Relaxed point defects in Ca8O9 (Immm)

Each is one defect in a periodic cell, named by the atoms that it adds and removes. Nearby atoms may have rearranged, and its site needn't be the most stable one. Unless it was free, the lattice is the bulk crystal's, which may come from another functional.

One Ca vacancy (Ca31O36, charge -2), loosely relaxed in r2SCAN+rVV10:
67
Lattice="6.9795 7.0063 0 -6.9795 7.0063 0 6.9795 0 9.4612" pbc="T T T"
O -0.174 3.619 0
Ca 1.755 4.864 0.001
Ca -5.214 5.293 0
O 0.835 6.901 -0.001
O -0.631 7.064 -0.001
O -0.003 10.516 0.002
O -3.404 10.579 0.001
Ca -0.012 6.976 2.232
Ca 7.079 7.11 2.223
Ca 3.487 6.974 2.293
Ca -3.563 7.062 2.292
O 1.732 8.756 2.327
Ca 0.029 3.446 2.373
Ca 3.42 3.436 2.434
O 1.732 5.216 2.372
O -1.758 5.255 2.391
O 5.217 5.265 2.37
O -1.766 8.734 2.363
O 5.256 8.741 2.357
Ca -0.049 10.527 2.365
Ca 3.506 10.531 2.426
O 1.707 12.303 2.354
O 1.755 1.758 2.586
Ca 1.636 8.648 4.644
O 2.761 10.556 4.643
O 4.21 3.466 4.705
O 6.961 3.512 4.706
Ca -1.655 5.375 4.739
Ca 1.612 5.397 4.73
Ca 5.323 5.375 4.715
Ca 8.592 5.398 4.73
O -0.009 7.008 4.688
O 3.482 6.994 4.697
Ca -1.65 8.598 4.724
Ca 5.329 8.597 4.728
O 2.76 3.548 4.815
O 6.971 7.008 4.77
O 10.464 6.994 4.762
Ca 8.616 8.646 4.817
O 4.211 10.474 4.751
O 6.962 10.517 4.756
O 1.757 8.769 6.875
Ca 3.514 3.523 7.031
Ca 3.429 10.445 7.025
O 5.257 1.727 7.094
Ca 7.001 3.444 7.09
O 8.71 5.209 7.088
O 1.707 5.291 7.106
O 5.223 5.26 7.064
O 5.213 8.728 7.093
O 8.71 8.759 7.132
Ca 6.924 10.526 7.1
O 5.217 12.277 7.087
Ca 6.973 6.974 7.227
Ca 10.459 6.971 7.166
Ca 0.105 7.106 7.233
Ca 3.411 7.061 7.167
Ca 5.252 1.807 9.456
Ca 5.113 5.149 9.458
Ca 12.112 5.164 9.46
O 3.612 6.848 9.46
O 13.511 6.84 9.458
O 10.56 7.06 9.46
O 0.919 7.439 9.458
Ca 4.948 8.811 9.458
Ca 8.805 8.9 9.46
O 10.45 10.508 9.459

One Ca vacancy (Ca31O36, charge -1, atomic moments summing to 0.9 μB), loosely relaxed in r2SCAN+rVV10:
67
Lattice="6.9795 7.0063 0 -6.9795 7.0063 0 6.9795 0 9.4612" pbc="T T T"
Ca -1.757 1.827 0.001
Ca -1.863 5.143 0
Ca 5.149 5.194 0.001
O -0.659 7.1 -0.001
O -5.997 7.501 0.003
Ca -2.022 8.854 0
O -3.376 10.617 -0.001
Ca -0.018 6.983 2.234
Ca -3.567 7.045 2.336
Ca 3.483 6.958 2.299
Ca 7.065 7.087 2.299
O 1.732 8.75 2.319
O 1.701 12.299 2.342
Ca 0.019 3.438 2.381
Ca 3.426 3.451 2.439
O 1.725 5.21 2.365
O -1.767 5.269 2.377
O 5.255 5.293 2.367
O -1.787 8.736 2.36
O 5.256 8.725 2.354
Ca -0.053 10.515 2.366
Ca 3.504 10.529 2.431
O 1.75 1.747 2.589
Ca 1.627 8.645 4.634
O 4.21 3.478 4.716
O 6.958 3.513 4.701
Ca -1.66 5.381 4.736
Ca 1.619 5.386 4.721
Ca 5.319 5.38 4.725
Ca 8.599 5.385 4.736
O -0.008 7.002 4.687
O 3.477 6.999 4.699
Ca -1.647 8.606 4.724
Ca 5.332 8.604 4.738
O 2.762 10.538 4.654
O 4.214 10.484 4.742
O 2.759 3.532 4.803
O 6.972 7.002 4.769
O 10.457 7 4.758
Ca 8.605 8.645 4.827
O 6.959 10.519 4.755
O 1.752 8.751 6.869
Ca 3.501 3.521 7.027
Ca 3.42 10.457 7.019
O 5.257 1.723 7.106
Ca 7.005 3.438 7.075
O 8.705 5.212 7.091
O 1.7 5.298 7.115
O 5.215 5.265 7.083
Ca 3.417 7.047 7.122
O 5.193 8.738 7.101
O 8.712 8.747 7.14
Ca 6.931 10.516 7.089
O 5.256 12.298 7.095
Ca 6.957 6.981 7.223
Ca 10.468 6.96 7.158
Ca 0.08 7.092 7.158
O 6.783 3.618 9.46
Ca 8.745 4.861 9.458
O 3.536 6.838 9.46
O 7.774 6.871 9.458
O 13.66 6.852 9.459
O 10.595 7.067 9.46
Ca 8.789 8.876 9.458
O 6.98 10.536 9.459
O 10.442 10.499 9.459
Ca 8.764 12.205 9.459

One O vacancy (Ca32O35, charge +2), relaxed in r2SCAN+rVV10:
67
Lattice="6.9795 7.0063 0 -6.9795 7.0063 0 6.9795 0 9.4612" pbc="T T T"
Ca -1.844 1.89 0.022
O -3.487 3.504 0
Ca 1.848 5.116 0.022
O -6.247 7.009 0.013
O -0.726 7.004 0.013
O 3.493 7.005 0.033
Ca 1.853 8.896 0.022
O -3.487 10.51 0
O 0.003 10.508 0
Ca -1.844 12.122 0.021
Ca -3.485 7.007 2.154
Ca 0.007 7.005 2.254
Ca 3.495 7.007 2.325
Ca 6.978 7.005 2.254
O 1.785 1.707 2.412
Ca 0.004 3.504 2.36
O 1.738 5.241 2.37
O 5.251 5.241 2.369
O -1.779 5.296 2.412
O -1.779 8.717 2.413
O 1.735 8.77 2.37
O 5.252 8.77 2.37
Ca 0.004 10.511 2.36
O 1.79 12.302 2.415
Ca 3.493 3.48 2.476
Ca 3.492 10.529 2.476
O 0.003 3.502 4.73
O 2.769 3.467 4.73
O 4.217 3.487 4.731
Ca -1.417 5.242 4.731
Ca 8.408 5.238 4.731
Ca 1.709 5.404 4.731
Ca 5.286 5.41 4.731
O 0.015 7.006 4.731
O 3.493 7.004 4.73
O 6.971 7.008 4.731
Ca 1.703 8.601 4.731
Ca 5.275 8.608 4.731
Ca -1.426 8.773 4.731
Ca 8.404 8.769 4.732
O 0.003 10.508 4.73
O 2.769 10.527 4.734
O 4.217 10.544 4.727
O 5.2 1.708 7.048
Ca 3.494 3.478 6.985
O 8.769 5.294 7.049
Ca 3.496 10.527 6.985
O 5.197 12.304 7.049
Ca 6.98 3.506 7.1
O 1.738 5.239 7.092
O 5.248 5.244 7.093
Ca 3.489 7.01 7.134
O 8.762 8.717 7.051
O 1.731 8.771 7.093
O 5.252 8.77 7.091
Ca 6.981 10.512 7.1
Ca 0.009 7.003 7.207
Ca 6.98 7.002 7.208
Ca 10.47 7.009 7.306
Ca 8.833 1.889 9.441
Ca 5.137 5.114 9.441
O 3.493 7.004 9.427
O 7.712 7.009 9.449
O 13.234 7.004 9.448
Ca 5.135 8.896 9.44
Ca 8.827 12.122 9.441
O 6.984 3.501 9.46

One O vacancy (Ca32O35, charge -2, atomic moments summing to 1.1 μB), loosely relaxed in r2SCAN+rVV10:
67
Lattice="6.9795 7.0063 0 -6.9795 7.0063 0 6.9795 0 9.4612" pbc="T T T"
O 6.158 7.049 0.004
Ca -1.703 5.295 0.07
Ca -1.699 8.679 0.078
O -1.731 6.966 1.361
Ca -3.64 6.987 2.156
Ca 6.964 7.007 2.212
O 1.747 1.73 2.323
Ca 0.065 3.452 2.344
O 1.798 5.284 2.315
Ca 0.131 7.017 2.263
Ca 3.52 7.009 2.284
O 5.232 8.672 2.344
O 1.752 8.758 2.313
Ca 3.465 10.444 2.348
Ca 0.027 10.576 2.315
O 1.722 12.255 2.313
Ca 3.533 3.565 2.433
O 5.252 5.343 2.356
O -1.735 4.693 2.483
O -1.693 9.235 2.475
O 0.242 3.53 4.648
Ca -1.583 5.188 4.638
Ca -1.479 8.775 4.648
O 3.063 10.533 4.578
O 2.824 3.487 4.674
Ca 8.604 5.196 4.68
Ca 1.673 5.392 4.701
Ca 5.362 5.435 4.706
O 0.024 7.025 4.707
O 3.496 7.002 4.692
O 7.031 6.994 4.653
Ca 5.247 8.591 4.658
Ca 1.746 8.73 4.698
Ca 8.528 8.717 4.69
O 0.057 10.547 4.728
O 4.267 3.582 4.827
O 4.862 10.397 5.616
Ca 3.463 3.513 6.991
O 1.729 5.236 7.02
O 8.775 5.269 7.025
O 8.79 8.717 7.015
O 1.708 8.812 7.028
Ca 6.833 10.481 6.997
O 5.245 1.791 7.063
Ca 6.938 3.53 7.082
O 5.279 5.264 7.093
Ca 3.524 6.996 7.101
Ca 7.045 6.973 7.126
Ca 3.36 10.528 7.074
Ca -0.011 7.024 7.156
Ca 10.552 7.035 7.196
O 5.352 8.463 7.228
O 5.278 12.464 7.165
Ca 1.82 5.106 9.345
O 3.186 6.992 9.287
O 7.349 6.991 9.322
O 3.462 3.506 9.385
O 7.016 3.495 9.42
Ca 8.757 5.273 9.434
O 0.648 7.007 9.41
O 10.437 7.03 9.436
Ca 8.729 8.756 9.386
Ca 1.855 8.89 9.397
O 6.984 10.518 9.392
Ca 5.154 12.088 9.442
Ca 5.138 1.977 9.453
O 10.462 3.514 9.457

One O vacancy (Ca32O35, charge -4), loosely relaxed in r2SCAN+rVV10:
67
Lattice="6.9795 7.0063 0 -6.9795 7.0063 0 6.9795 0 9.4612" pbc="T T T"
Ca -1.809 2.088 0.036
O -0.066 3.5 0.003
Ca 1.602 5.047 0.004
O -5.952 7.006 0.012
O 4.375 7.01 0.027
O 5.909 7.011 0.019
Ca 1.609 8.963 0.014
Ca 1.816 12.093 0.002
O 3.456 3.497 0.058
Ca 3.371 7.007 2.106
Ca 6.964 7.008 2.062
Ca -3.588 7.008 2.237
Ca -0.021 7.002 2.219
O 1.706 1.783 2.36
O 1.672 5.228 2.373
O 5.189 5.209 2.355
O -1.776 5.313 2.358
O -1.774 8.737 2.362
O 1.631 8.743 2.368
O 5.202 8.764 2.36
O 1.687 12.259 2.359
Ca -0.09 3.516 2.504
Ca 3.453 3.481 2.476
Ca -0.014 10.504 2.469
Ca 3.49 10.539 2.8
O 0.315 3.543 4.719
O 2.742 3.509 4.724
O 4.213 3.509 4.734
O 6.68 3.545 4.734
Ca 1.62 5.402 4.734
Ca 5.267 5.415 4.694
Ca 8.479 5.353 4.729
O -0.022 7.018 4.728
O 3.425 6.97 4.701
O 6.92 7.019 4.72
Ca 5.213 8.51 4.692
Ca 1.629 8.568 4.73
Ca 8.538 8.653 4.725
O 2.36 10.488 4.706
Ca -1.662 5.457 4.774
Ca -1.63 8.65 4.766
O 4.729 10.503 4.792
Ca 3.458 10.519 6.671
Ca 6.852 10.5 6.934
Ca 3.435 3.491 6.979
Ca 6.955 3.502 6.998
O 5.222 1.81 7.127
O 1.729 5.24 7.088
O 8.606 5.234 7.1
O 5.182 5.279 7.086
O 1.702 8.741 7.085
O 5.208 8.667 7.094
O 8.613 8.803 7.094
O 5.219 12.274 7.138
Ca 3.423 6.998 7.161
Ca 6.974 7.003 7.233
Ca -0.021 7.002 7.414
Ca 10.361 7.002 7.416
Ca 8.811 1.912 9.429
O 3.452 3.512 9.398
O 3.686 7.007 9.443
Ca 5.175 8.734 9.44
Ca 5.169 5.278 9.458
O 6.617 7 9.457
O 9.254 7.004 9.454
O 6.916 10.507 9.458
Ca 5.177 11.928 9.453

One O vacancy (Ca32O35, charge +1, atomic moments summing to 0.2 μB), relaxed in r2SCAN+rVV10:
67
Lattice="6.9795 7.0063 0 -6.9795 7.0063 0 6.9795 0 9.4612" pbc="T T T"
Ca -1.845 1.887 0.01
O -3.487 3.502 0
O 0.003 3.503 -0.001
Ca 1.853 5.119 0.011
O -6.247 7.008 0.007
O -0.725 7.004 0.007
O 3.494 7.006 0.014
Ca 1.855 8.893 0.01
O -3.487 10.509 0
O 0.004 10.509 0
Ca -1.848 12.125 0.01
Ca -3.487 7.005 2.23
Ca 0.007 7.007 2.25
Ca 3.494 7.004 2.322
Ca 6.977 7.006 2.25
O 1.759 1.736 2.383
Ca 0.004 3.502 2.375
O 1.744 5.249 2.369
O 5.244 5.249 2.368
O -1.752 5.269 2.383
O -1.754 8.744 2.384
O 1.744 8.761 2.368
O 5.241 8.762 2.368
Ca 0.004 10.508 2.374
O 1.759 12.274 2.385
Ca 3.492 3.492 2.475
Ca 3.493 10.521 2.476
O 0.003 3.503 4.73
O 2.767 3.484 4.731
O 4.217 3.5 4.731
Ca -1.494 5.294 4.731
Ca 8.484 5.289 4.731
Ca 1.686 5.402 4.731
Ca 5.306 5.405 4.731
O 0.017 7.005 4.731
O 3.493 7.006 4.73
O 6.969 7.006 4.73
Ca 1.679 8.606 4.731
Ca 5.3 8.61 4.731
Ca -1.498 8.723 4.731
Ca 8.48 8.717 4.731
O 0.003 10.509 4.73
O 2.768 10.512 4.731
O 4.219 10.527 4.73
Ca 3.494 3.491 6.985
Ca 3.494 10.52 6.985
O 5.226 1.737 7.078
Ca 6.982 3.503 7.086
O 1.745 5.248 7.093
O 5.242 5.251 7.094
O 8.74 5.267 7.078
Ca 3.491 7.006 7.139
O 8.738 8.743 7.079
O 1.743 8.763 7.094
O 5.241 8.762 7.093
Ca 6.982 10.509 7.085
O 5.227 12.276 7.079
Ca 0.009 7.006 7.211
Ca 6.98 7.005 7.211
Ca 10.472 7.006 7.23
O 3.493 7.006 9.446
Ca 8.834 1.887 9.452
Ca 5.131 5.118 9.452
O 7.712 7.008 9.455
O 13.234 7.004 9.455
Ca 5.133 8.893 9.451
Ca 8.832 12.125 9.452

One O vacancy (Ca32O35, charge -3, atomic moments summing to 0.2 μB), loosely relaxed in r2SCAN+rVV10:
67
Lattice="6.9795 7.0063 0 -6.9795 7.0063 0 6.9795 0 9.4612" pbc="T T T"
Ca -1.812 2.082 0.037
O -0.067 3.503 0.003
Ca 1.604 5.055 0.002
O -5.932 7.007 0.034
O -0.35 6.999 -0.001
O 2.289 7.004 0.002
O 4.393 7.008 0.036
O 5.934 7.007 0.015
Ca 1.61 8.956 0.017
Ca 1.815 12.088 0
O 3.455 3.496 0.064
Ca 3.372 7.005 2.105
Ca 6.963 7.01 2.065
Ca -3.599 7.002 2.177
Ca -0.023 7.006 2.227
O 1.731 1.77 2.39
O 1.659 5.226 2.369
O 5.199 5.201 2.353
O -1.802 5.332 2.38
O -1.808 8.714 2.389
O 1.621 8.751 2.366
O 5.215 8.768 2.355
O 1.711 12.271 2.384
Ca -0.091 3.516 2.486
Ca 3.45 3.489 2.473
Ca -0.021 10.505 2.452
Ca 3.481 10.533 2.793
O 2.737 3.501 4.728
O 4.207 3.497 4.734
O 0.287 3.585 4.725
O 6.683 3.559 4.734
Ca 8.402 5.299 4.723
Ca 1.642 5.41 4.731
Ca 5.244 5.416 4.691
O -0.017 7.026 4.731
O 3.426 6.97 4.705
O 6.92 7.025 4.72
Ca 5.201 8.507 4.688
Ca 1.647 8.568 4.727
Ca 8.469 8.706 4.72
O 2.359 10.493 4.714
Ca -1.572 5.383 4.767
Ca -1.572 8.688 4.764
O 4.698 10.489 4.78
Ca 3.457 10.514 6.679
Ca 3.439 3.502 6.986
Ca 6.955 3.503 7.016
Ca 6.859 10.499 6.963
O 5.188 1.789 7.099
O 1.716 5.237 7.092
O 5.193 5.274 7.084
O 8.631 5.261 7.077
O 1.69 8.743 7.087
O 5.216 8.673 7.096
O 8.646 8.777 7.067
O 5.193 12.286 7.111
Ca 3.424 6.997 7.167
Ca 6.968 7.005 7.228
Ca -0.01 7.003 7.415
Ca 10.365 7.001 7.469
Ca 8.803 1.92 9.422
O 3.451 3.508 9.396
O 3.699 7.009 9.437
Ca 5.179 8.73 9.436
Ca 5.17 5.28 9.453
O 6.916 10.507 9.454
Ca 5.172 11.93 9.451

One interstitial Ca atom (Ca33O36, charge +2), relaxed in r2SCAN+rVV10:
69
Lattice="6.9795 7.0063 0 -6.9795 7.0063 0 6.9795 0 9.4612" pbc="T T T"
O -0.001 10.633 0.025
O -0.732 7.071 0.067
O 0.736 7.072 0.074
Ca 0.001 8.875 1.19
Ca 6.979 7.096 2.243
Ca -3.527 7.006 2.342
Ca 3.53 7.002 2.34
O -1.824 8.772 2.327
O 1.824 8.771 2.326
O 1.731 1.757 2.352
Ca 0.001 3.42 2.418
O -1.753 5.185 2.372
O 1.753 5.182 2.374
O 5.224 5.345 2.396
Ca 0.002 6.556 2.405
O 5.248 8.764 2.351
O 1.759 12.352 2.396
Ca 3.481 3.5 2.462
Ca 3.498 10.506 2.463
Ca 0.002 10.999 2.638
O 2.838 3.462 4.717
O 4.295 3.535 4.7
O -3.455 7.003 4.725
O 0 6.954 4.689
O 3.458 7.004 4.722
O 6.98 7.025 4.741
Ca -1.635 8.612 4.714
Ca 1.633 8.608 4.714
Ca 5.339 8.644 4.74
Ca 8.62 8.641 4.74
O 2.685 10.534 4.702
O 4.143 10.477 4.715
O 6.981 10.495 4.742
O 6.98 3.53 4.76
Ca -1.652 5.32 4.773
Ca 1.657 5.32 4.774
Ca 5.292 5.481 4.795
Ca 8.674 5.481 4.796
Ca 3.555 3.511 6.946
Ca 3.435 10.519 6.945
Ca 6.976 3.528 7.033
O 5.245 1.74 7.094
O 1.755 5.217 7.091
O 5.235 5.29 7.116
O 8.723 5.282 7.115
Ca 3.402 6.963 7.077
Ca 10.551 6.959 7.081
O 5.218 8.733 7.085
O 8.741 8.736 7.087
O 1.736 8.754 7.094
Ca 6.979 10.499 7.081
O 5.228 12.229 7.09
Ca 0.005 6.977 7.201
Ca 6.984 7.02 7.197
Ca 4.722 8.734 9.261
Ca 9.237 8.735 9.263
O 3.549 3.504 9.434
O 10.412 3.504 9.435
Ca 5.123 5.131 9.444
Ca 8.838 5.133 9.443
O 3.456 6.926 9.439
O 10.506 6.93 9.44
O 0.73 6.992 9.448
O 13.228 6.987 9.449
Ca 5.256 1.935 9.451
Ca 8.711 1.931 9.451
O 6.984 3.538 9.46
Ca 5.11 12.112 9.453
Ca 8.845 12.113 9.453

One interstitial Ca atom (Ca33O36, charge +1, atomic moments summing to 0.9 μB), relaxed in r2SCAN+rVV10:
69
Lattice="6.9795 7.0063 0 -6.9795 7.0063 0 6.9795 0 9.4612" pbc="T T T"
O 0.003 3.522 0.004
O -0.001 10.658 0.005
O -0.981 7.083 0.129
O 0.992 7.084 0.142
Ca 0 8.824 1.087
Ca 6.98 7.072 2.241
Ca 0.003 6.545 2.303
Ca -3.515 7.005 2.322
Ca 3.517 7.003 2.32
O -1.807 8.83 2.34
O 1.807 8.833 2.34
O 1.732 1.75 2.356
Ca 0 3.41 2.427
O -1.761 5.159 2.387
O 1.763 5.155 2.388
O 5.229 5.337 2.399
O 5.248 8.757 2.355
O 1.754 12.344 2.4
Ca 3.49 3.505 2.468
Ca 3.491 10.513 2.468
Ca 0.001 10.932 2.613
O 2.832 3.455 4.721
O 4.289 3.545 4.714
O -3.454 7.003 4.719
O 0 6.958 4.67
O 3.457 7.003 4.717
O 6.979 7.031 4.727
Ca -1.634 8.615 4.693
Ca 1.632 8.613 4.693
O 2.691 10.546 4.717
O 4.149 10.47 4.719
O 6.981 10.486 4.746
O 6.98 3.55 4.766
Ca -1.646 5.323 4.752
Ca 1.652 5.324 4.753
Ca 5.314 5.482 4.799
Ca 8.649 5.483 4.8
Ca 5.341 8.632 4.751
Ca 8.617 8.628 4.752
Ca 3.55 3.516 6.949
Ca 3.44 10.521 6.949
Ca 6.975 3.532 7.039
O 5.252 1.746 7.082
O 1.751 5.219 7.074
O 5.223 5.28 7.113
O 8.735 5.272 7.113
Ca 3.395 6.96 7.082
Ca 10.557 6.956 7.084
O 5.205 8.746 7.083
O 1.727 8.76 7.083
O 8.754 8.751 7.083
Ca 6.977 10.495 7.085
O 5.231 12.231 7.075
Ca 0.005 6.978 7.198
Ca 6.986 7.025 7.373
Ca 4.661 8.722 9.259
Ca 9.299 8.725 9.26
O 3.56 3.524 9.444
O 10.4 3.524 9.444
Ca 5.131 5.13 9.445
Ca 8.826 5.127 9.444
O 0.733 6.986 9.442
O 3.314 6.961 9.429
O 10.648 6.963 9.428
O 13.227 6.983 9.442
Ca 5.258 1.923 9.453
Ca 8.707 1.92 9.454
Ca 5.12 12.104 9.452
Ca 8.837 12.105 9.453

One interstitial O atom (Ca32O37, charge -2), relaxed in r2SCAN+rVV10:
69
Lattice="6.9795 7.0063 0 -6.9795 7.0063 0 6.9795 0 9.4612" pbc="T T T"
Ca -1.88 5.083 0.149
Ca 1.857 12.096 0.152
O -3.498 5.174 1.531
Ca 0.046 7.074 2.243
Ca 6.909 7.072 2.244
Ca 3.478 6.992 2.314
Ca -3.499 7.13 2.267
O 1.736 8.76 2.35
O 1.732 1.786 2.364
Ca 0.077 3.51 2.407
O 1.872 5.266 2.351
O 5.086 5.266 2.351
O -1.756 8.794 2.364
O 5.217 8.761 2.35
Ca -0.103 10.516 2.407
Ca 3.477 3.53 2.46
O -1.146 5.307 2.519
Ca 3.474 10.357 2.495
O 1.127 12.312 2.517
O 3.476 0.013 4.714
O 2.745 3.507 4.714
O 4.207 3.513 4.714
Ca -1.609 5.413 4.679
Ca 1.622 5.403 4.701
Ca 5.332 5.403 4.702
Ca 8.563 5.411 4.679
O 3.478 7.04 4.719
Ca -1.65 8.625 4.73
Ca 8.601 8.623 4.729
Ca 1.62 8.658 4.741
Ca 5.332 8.662 4.74
O 2.747 10.548 4.729
O 4.205 10.555 4.726
O 6.933 3.462 4.758
O 0.024 7.051 4.789
O 6.928 7.051 4.787
O 7 10.468 4.758
Ca 3.476 3.531 6.97
Ca 3.476 10.54 6.974
O 5.253 1.713 7.064
Ca 6.945 3.524 7.062
O 1.744 5.274 7.071
O 5.211 5.273 7.072
O 8.704 5.265 7.091
Ca 3.477 7.027 7.144
Ca 10.456 7.011 7.101
O 8.679 8.719 7.063
O 1.719 8.81 7.064
O 5.234 8.81 7.063
Ca 6.989 10.532 7.063
O 5.229 12.271 7.09
Ca 0.022 7.001 7.201
Ca 6.93 7.002 7.2
O 10.456 10.314 9.188
O 3.476 7.375 9.346
Ca 5.129 1.862 9.413
Ca 8.823 1.936 9.429
O 6.972 3.485 9.447
O 10.456 3.566 9.425
O 0.77 7.029 9.435
O 6.181 7.023 9.436
O 7.644 6.989 9.444
O 10.456 6.985 9.431
O 13.267 6.983 9.447
Ca 5.111 8.942 9.427
Ca 8.804 8.87 9.411
O 6.962 10.492 9.447
Ca 8.814 5.142 9.459
Ca 5.119 12.146 9.457

One interstitial O atom (Ca32O37, charge -4), relaxed in r2SCAN+rVV10:
69
Lattice="6.9795 7.0063 0 -6.9795 7.0063 0 6.9795 0 9.4612" pbc="T T T"
Ca -1.854 1.887 0
O -0.013 3.534 0.011
Ca -1.865 5.096 0.023
O -6.211 7.023 0.015
O -0.765 7.019 0.016
O 0.702 7.014 0.008
O 3.491 7.012 0.031
O 6.28 7.007 0.01
Ca 1.858 8.895 0.001
O 0.012 10.54 0.01
O 3.491 10.474 0.042
Ca 1.864 12.1 0.024
Ca 1.858 5.114 0.055
Ca 5.121 5.113 0.058
O -3.492 6.726 0.082
O 3.49 3.672 0.43
Ca -0.026 7.023 2.25
Ca -3.488 7.014 2.3
Ca 3.488 7.019 2.345
Ca 7.01 7.022 2.251
O 1.721 8.722 2.339
O 5.26 8.718 2.339
O 1.737 1.711 2.384
Ca 0.013 3.498 2.431
O -1.723 5.269 2.358
O 1.7 5.337 2.392
O 5.28 5.339 2.395
O -1.735 8.717 2.384
Ca -0.017 10.506 2.429
O 1.725 12.273 2.359
Ca 3.494 10.483 2.634
Ca 3.487 3.478 2.677
O 0.024 3.559 4.701
O 6.957 3.554 4.7
Ca -1.64 5.41 4.699
Ca 1.654 5.444 4.735
Ca 5.332 5.433 4.737
Ca 8.618 5.395 4.701
O -0.032 6.981 4.669
O 7.014 6.975 4.67
O 2.463 10.487 4.657
O 4.547 10.491 4.654
O 3.487 13.992 4.735
O 2.446 3.508 4.77
O 4.51 3.508 4.772
O 3.492 7.018 4.751
Ca -1.65 8.591 4.76
Ca 1.603 8.593 4.778
Ca 5.375 8.583 4.78
Ca 8.627 8.584 4.76
Ca 3.498 10.68 6.691
Ca 3.484 3.494 6.83
Ca 6.883 3.495 7.007
O 1.121 8.687 6.964
O 5.857 8.689 6.964
Ca 7.083 10.498 7.006
O 5.1 1.723 7.129
O 1.731 5.279 7.12
O 5.246 5.274 7.121
O 8.753 5.274 7.119
O 8.861 8.72 7.13
O 5.215 12.275 7.12
Ca -0.079 6.937 7.222
Ca 7.054 6.936 7.222
Ca 3.488 6.959 7.198
Ca 10.475 7.022 7.16
O 3.489 8.965 7.885
Ca 1.889 8.963 9.31
Ca 5.09 8.958 9.309

One interstitial O atom (Ca32O37, charge -1, atomic moments summing to 0.9 μB), loosely relaxed in r2SCAN+rVV10:
69
Lattice="6.9795 7.0063 0 -6.9795 7.0063 0 6.9795 0 9.4612" pbc="T T T"
Ca -1.939 5.14 0.169
Ca 1.919 12.154 0.175
O -3.487 5.214 2.025
Ca 0.049 7.068 2.228
Ca 6.902 7.062 2.228
O 5.129 5.263 2.35
Ca 3.478 6.949 2.301
Ca -3.503 7.31 2.318
O 1.713 8.717 2.35
O 5.24 8.719 2.35
O 1.72 1.809 2.353
Ca 0.066 3.495 2.383
O -1.247 5.29 2.378
O 1.826 5.264 2.351
O -1.748 8.819 2.353
Ca -0.088 10.503 2.382
O 1.228 12.298 2.379
Ca 3.476 3.57 2.463
Ca 3.474 10.174 2.505
Ca -1.679 5.413 4.617
Ca 8.637 5.414 4.616
O 3.478 0.08 4.713
O 2.747 3.515 4.718
O 4.204 3.523 4.719
O 6.952 3.486 4.73
Ca 1.608 5.397 4.718
Ca 5.348 5.397 4.717
O -0.012 7.024 4.747
O 3.477 7.036 4.707
O 6.965 7.023 4.748
Ca 8.587 8.648 4.749
Ca -1.635 8.652 4.749
O 2.746 10.505 4.711
O 4.206 10.51 4.709
O 6.982 10.491 4.731
Ca 1.601 8.633 4.752
Ca 5.35 8.635 4.751
Ca 3.478 3.542 6.984
Ca 6.948 3.541 7.05
Ca 3.478 10.535 6.956
O 5.24 1.743 7.077
O 1.748 5.272 7.091
O 5.206 5.275 7.092
O 8.715 5.266 7.061
Ca 3.475 7.016 7.126
Ca 10.453 7.016 7.098
O 1.725 8.79 7.071
O 5.228 8.788 7.071
O 8.692 8.753 7.078
Ca 6.98 10.549 7.051
O 5.216 12.276 7.06
Ca 0.002 6.989 7.19
Ca 6.955 6.991 7.19
O 10.455 10.416 9.329
Ca 5.14 1.886 9.406
Ca 8.816 1.919 9.412
O 6.97 3.494 9.433
O 10.455 3.537 9.424
Ca 8.808 5.135 9.441
O 0.743 7.02 9.423
O 6.208 7.017 9.424
O 7.668 7.004 9.435
O 10.456 7.003 9.428
O 13.243 6.999 9.435
O 3.476 7.201 9.407
Ca 5.119 8.927 9.412
Ca 8.794 8.893 9.406
O 6.963 10.5 9.433
Ca 5.122 12.139 9.44

One interstitial O atom (Ca32O37, charge -3, atomic moments summing to 0.9 μB), loosely relaxed in r2SCAN+rVV10:
69
Lattice="6.9795 7.0063 0 -6.9795 7.0063 0 6.9795 0 9.4612" pbc="T T T"
Ca -1.842 1.882 0.012
O -0.007 3.538 0.013
Ca -1.854 5.093 0.047
Ca 1.848 5.131 0.038
Ca 5.132 5.129 0.04
O -6.204 7.02 0.021
O -0.774 7.015 0.021
O 0.691 7.018 0.01
O 3.491 7.024 0.023
O 6.29 7.014 0.011
Ca 1.847 8.888 0.012
O 0.009 10.544 0.014
O 3.49 10.474 0.024
Ca 1.852 12.101 0.048
O -3.491 6.708 0.09
O 3.491 3.668 0.298
Ca -3.488 7.026 2.31
Ca -0.029 7.028 2.253
Ca 3.492 7.005 2.343
Ca 7.008 7.029 2.254
O 1.751 1.745 2.391
Ca 0.002 3.495 2.424
O -1.719 5.262 2.373
O 1.723 5.304 2.389
O 5.257 5.302 2.391
O 1.726 8.724 2.358
O 5.254 8.725 2.359
O -1.75 8.753 2.391
Ca -0.001 10.502 2.423
O 1.719 12.271 2.375
Ca 3.489 3.47 2.516
Ca 3.488 10.488 2.616
O 3.49 0.005 4.739
O 0.177 3.56 4.704
O 6.806 3.558 4.704
Ca -1.644 5.409 4.704
Ca 1.634 5.4 4.726
Ca 5.35 5.398 4.728
Ca 8.627 5.408 4.706
O -0.029 6.981 4.671
O 3.49 6.965 4.743
O 7.009 6.981 4.672
O 2.492 10.489 4.685
O 4.493 10.491 4.682
O 2.758 3.511 4.764
O 4.223 3.515 4.764
Ca -1.618 8.641 4.768
Ca 1.632 8.573 4.807
Ca 5.341 8.569 4.811
Ca 8.595 8.642 4.77
Ca 3.494 10.695 6.757
Ca 3.493 3.482 7.007
Ca 6.895 3.523 7.03
O 1.095 8.703 6.973
O 5.887 8.701 6.973
Ca 7.059 10.53 7.029
O 5.093 1.75 7.123
O 1.748 5.239 7.11
O 5.231 5.246 7.111
O 8.737 5.282 7.113
Ca 10.466 7.043 7.148
O 8.867 8.762 7.123
O 5.225 12.294 7.113
Ca -0.067 6.932 7.223
Ca 3.483 6.898 7.189
Ca 7.053 6.93 7.223
O 3.491 8.902 7.815
Ca 1.893 8.946 9.261
Ca 5.093 8.947 9.257
